Relaxed structures: Fm-3m NdSb(100) on P42/mnm TiO2(100)

2 cells of NdSb(100) on 3 of TiO2(100), with [011] along [010]; the film is strained by +1.6% and −1.8% in the plane and +0.2% along its normal. The learned potential PET-MAD placed the film on the substrate, for up to three pairs of terminations. DFT then relaxed up to 6 Å on each side of the interface, with the rest of the substrate held and the rest of the film rigid, and the same atoms of each slab alone.

The interface (8 Nd, 48 O, 8 Sb and 24 Ti atoms), relaxed in r2SCAN+rVV10:
88
Lattice="0 4.5875 0 -8.8722 0 0 0 0 44.8" pbc="T T F"
O -5.917 1.715 7.231
O -2.959 1.715 7.231
O -0.002 1.715 7.231
Ti -7.397 2.211 8.206
Ti -4.44 2.211 8.206
Ti -1.482 2.211 8.206
O -8.87 3.413 8.988
O -5.912 3.413 8.988
O -2.955 3.413 8.988
O -7.392 1.005 9.574
O -4.435 1.005 9.574
O -1.478 1.005 9.574
Ti -5.925 4.555 10.448
Ti -2.967 4.555 10.448
Ti -0.01 4.555 10.448
O -7.394 3.74 11.342
O -4.437 3.74 11.342
O -1.479 3.74 11.342
O -5.914 1.45 11.856
O -2.957 1.45 11.856
O 0.001 1.45 11.856
Ti -7.394 2.294 12.761
Ti -4.436 2.294 12.761
Ti -1.479 2.294 12.761
O -5.915 3.192 13.659
O -2.957 3.192 13.659
O 0 3.192 13.659
O -7.394 0.898 14.157
O -4.436 0.898 14.157
O -1.479 0.898 14.157
Ti -5.915 0 15.055
Ti -2.957 0 15.055
Ti 0 0 15.055
O -7.394 3.689 15.953
O -4.436 3.689 15.953
O -1.479 3.689 15.953
O -5.915 1.396 16.451
O -2.957 1.396 16.451
O 0 1.396 16.451
Ti -7.394 2.294 17.349
Ti -4.436 2.294 17.349
Ti -1.479 2.294 17.349
O -5.915 3.192 18.247
O -2.957 3.192 18.247
O 0 3.192 18.247
O -7.394 0.898 18.744
O -4.436 0.898 18.744
O -1.479 0.898 18.744
Ti -5.915 0 19.642
Ti -2.957 0 19.642
Ti 0 0 19.642
O -4.443 3.701 20.539
O -1.472 3.701 20.539
O -7.394 3.722 20.563
O -8.849 1.424 21.093
O -5.938 1.424 21.093
O -2.957 1.376 21.102
Ti -4.469 2.286 21.895
Ti -1.445 2.286 21.895
Ti -7.394 2.308 22.044
O -2.957 3.302 22.732
O -5.904 3.325 22.878
O -0.011 3.325 22.878
O -4.473 1.116 23.436
O -1.442 1.116 23.436
O -7.394 1.09 23.513
Ti -2.958 0.005 23.967
Ti -5.872 4.549 24.28
Ti -0.044 4.549 24.28
O -4.298 3.914 25.13
O -1.617 3.913 25.13
O -7.394 3.871 25.207
Nd -2.958 3.655 27.188
Sb -5.216 1.387 27.45
Sb -0.7 1.387 27.449
Nd -7.394 3.674 27.544
Nd -5.161 1.364 30.614
Nd -0.753 1.364 30.614
Sb -2.957 3.658 30.611
Sb -7.394 3.663 30.735
Sb -5.177 1.37 33.829
Sb -0.741 1.37 33.829
Nd -7.391 3.663 33.846
Nd -2.955 3.663 33.846
Nd -5.171 1.378 37.008
Nd -0.735 1.378 37.008
Sb -7.392 3.67 37.162
Sb -2.956 3.67 37.162

The strained slab of Fm-3m NdSb(100) alone (8 Nd and 8 Sb atoms), relaxed in r2SCAN+rVV10:
16
Lattice="0 4.5875 0 -8.8722 0 0 0 0 23.04" pbc="T T F"
Sb -5.179 1.391 6.7
Sb -0.743 1.391 6.7
Nd -7.397 3.685 6.878
Nd -2.961 3.685 6.878
Nd -5.178 1.387 9.941
Nd -0.742 1.387 9.941
Sb -7.396 3.682 9.987
Sb -2.96 3.682 9.987
Sb -5.178 1.381 13.147
Sb -0.742 1.381 13.147
Nd -7.393 3.674 13.164
Nd -2.956 3.674 13.164
Nd -5.172 1.388 16.325
Nd -0.736 1.388 16.325
Sb -7.393 3.68 16.48
Sb -2.957 3.68 16.48
